Relaxed structures: R-3m CsICl2(01-12) on Pn-3m Cu2O(111)

2 cells of CsICl2(01-12) on 2 of Cu2O(111), with [2-1-10] along [10-1]; the film is strained by −3.9% and −4.6% in the plane and +5.0% along its normal. The learned potential PET-MAD placed the film on the substrate, for up to three pairs of terminations. DFT then relaxed up to 6 Å on each side of the interface, with the rest of the substrate held and the rest of the film rigid, and the same atoms of each slab alone.

The interface (20 Cl, 10 Cs, 72 Cu, 10 I and 36 O atoms), relaxed in r2SCAN+rVV10:
148
Lattice="5.996 0 0 0 10.3853 0 0 0 56" pbc="T T F"
O 2.998 1.244 6.539
O 0.001 6.436 6.539
Cu 1.519 0.443 7.193
Cu 4.487 0.474 7.209
Cu 2.973 2.923 7.205
Cu 4.517 5.636 7.193
Cu 1.489 5.667 7.209
Cu 5.971 8.116 7.205
Cu 0.065 2.376 7.422
Cu 3.063 7.569 7.422
O 2.997 4.708 7.695
O 5.995 9.9 7.695
O 5.98 3.453 8.984
O 2.982 8.646 8.984
Cu 3.002 4.97 9.534
Cu 0.004 10.162 9.534
Cu 4.5 2.603 9.649
Cu 5.988 5.177 9.562
Cu 1.502 7.796 9.649
Cu 2.99 10.37 9.562
Cu 1.473 2.617 9.656
Cu 4.471 7.809 9.656
O 2.985 1.713 10.17
O 5.983 6.906 10.17
O 0 0 11.368
O 2.998 5.193 11.368
Cu 0 1.731 11.98
Cu 2.998 1.731 11.98
Cu 1.499 4.327 11.98
Cu 4.497 4.327 11.98
Cu 0 6.923 11.98
Cu 2.998 6.923 11.98
Cu 1.499 9.52 11.98
Cu 4.497 9.52 11.98
O 0 3.462 12.592
O 2.998 8.654 12.592
O 2.998 1.731 13.816
O 0 6.923 13.816
Cu 1.499 0.865 14.428
Cu 4.497 0.865 14.428
Cu 0 3.462 14.428
Cu 2.998 3.462 14.428
Cu 1.499 6.058 14.428
Cu 4.497 6.058 14.428
Cu 0 8.654 14.428
Cu 2.998 8.654 14.428
O 0 0 15.04
O 2.998 5.193 15.04
O 0 3.462 16.264
O 2.998 8.654 16.264
Cu 0 0 16.876
Cu 2.998 0 16.876
Cu 1.499 2.596 16.876
Cu 4.497 2.596 16.876
Cu 0 5.193 16.876
Cu 2.998 5.193 16.876
Cu 1.499 7.789 16.876
Cu 4.497 7.789 16.876
O 2.998 1.731 17.488
O 0 6.923 17.488
O 0 0 18.712
O 2.998 5.193 18.712
Cu 0 1.731 19.324
Cu 2.998 1.731 19.324
Cu 1.499 4.327 19.324
Cu 4.497 4.327 19.324
Cu 0 6.923 19.324
Cu 2.998 6.923 19.324
Cu 1.499 9.52 19.324
Cu 4.497 9.52 19.324
O 0 3.462 19.936
O 2.998 8.654 19.936
O 2.998 1.731 21.16
O 0 6.923 21.16
Cu 1.499 0.865 21.772
Cu 4.497 0.865 21.772
Cu 0 3.462 21.772
Cu 2.998 3.462 21.772
Cu 1.499 6.058 21.772
Cu 4.497 6.058 21.772
Cu 0 8.654 21.772
Cu 2.998 8.654 21.772
O 0.001 0.001 22.385
O 2.997 5.193 22.385
O 5.975 3.482 23.59
O 3.013 8.672 23.59
Cu 2.977 0.025 24.181
Cu 1.472 2.605 24.199
Cu 4.475 2.609 24.194
Cu 0.015 5.218 24.184
Cu 3.037 5.165 24.225
Cu 1.52 7.797 24.199
Cu 4.513 7.8 24.195
Cu 5.949 10.361 24.226
O 2.97 1.749 24.808
O 0.021 6.941 24.813
O 3.121 5.143 26.063
O 5.857 10.343 26.064
Cu 0.068 1.767 26.462
Cu 1.599 4.241 26.538
Cu 2.914 6.954 26.453
Cu 1.384 9.439 26.531
Cu 3.317 1.692 26.632
Cu 4.684 4.259 26.566
Cu 5.651 6.882 26.632
Cu 4.294 9.454 26.558
O 0.161 3.415 27.226
O 2.821 8.605 27.211
Cl 3.973 1.18 28.598
Cl 4.978 6.37 28.594
I 4.352 3.157 30.393
I 4.586 8.347 30.389
Cs 1.303 0.546 30.537
Cs 1.635 5.734 30.545
Cl 4.585 5.008 32.239
Cl 4.345 10.201 32.234
Cl 1.484 3.078 32.938
Cl 1.452 8.272 32.937
Cs 4.462 2.318 34.706
I 1.465 4.916 34.71
Cs 4.462 7.511 34.706
I 1.465 10.109 34.71
Cl 1.452 1.554 36.476
Cl 1.452 6.747 36.476
Cl 4.472 4.865 37.187
Cl 4.472 10.057 37.187
I 4.463 1.509 38.964
Cs 1.464 4.103 38.961
I 4.463 6.701 38.964
Cs 1.464 9.296 38.961
Cl 4.45 3.339 40.73
Cl 4.45 8.532 40.73
Cl 1.474 1.457 41.441
Cl 1.474 6.65 41.441
Cs 4.462 0.696 43.215
I 1.465 3.294 43.218
Cs 4.462 5.888 43.215
I 1.465 8.486 43.218
Cl 1.462 5.101 45.017
Cl 1.462 10.294 45.017
Cl 4.46 3.171 45.727
Cl 4.46 8.363 45.727
Cs 1.463 2.399 47.425
Cs 1.463 7.592 47.425
I 4.458 4.975 47.593
I 4.458 10.168 47.593
Cl 4.464 1.548 49.38
Cl 4.464 6.741 49.38

The strained slab of R-3m CsICl2(01-12) alone (20 Cl, 10 Cs and 10 I atoms), relaxed in r2SCAN+rVV10:
40
Lattice="5.996 0 0 0 10.3853 0 0 0 34.56" pbc="T T F"
Cl 4.455 1.464 6.902
Cl 4.457 6.655 6.901
I 4.457 3.231 8.671
I 4.458 8.423 8.67
Cs 1.461 0.612 8.825
Cs 1.46 5.805 8.828
Cl 4.458 5.051 10.539
Cl 4.458 10.244 10.538
Cl 1.462 3.108 11.234
Cl 1.462 8.301 11.234
Cs 4.456 2.329 13.025
I 1.459 4.927 13.028
Cs 4.456 7.522 13.025
I 1.459 10.12 13.028
Cl 1.446 1.565 14.795
Cl 1.446 6.758 14.795
Cl 4.466 4.875 15.505
Cl 4.466 10.068 15.505
I 4.457 1.52 17.283
Cs 1.458 4.114 17.28
I 4.457 6.712 17.283
Cs 1.458 9.307 17.28
Cl 4.444 3.35 19.049
Cl 4.444 8.543 19.049
Cl 1.468 1.468 19.76
Cl 1.468 6.66 19.76
Cs 4.456 0.707 21.534
I 1.459 3.305 21.537
Cs 4.456 5.899 21.534
I 1.459 8.497 21.537
Cl 1.456 5.112 23.336
Cl 1.456 10.305 23.336
Cl 4.454 3.182 24.046
Cl 4.454 8.374 24.046
Cs 1.457 2.41 25.744
Cs 1.457 7.603 25.744
I 4.453 4.986 25.912
I 4.453 10.179 25.912
Cl 4.458 1.559 27.699
Cl 4.458 6.752 27.699
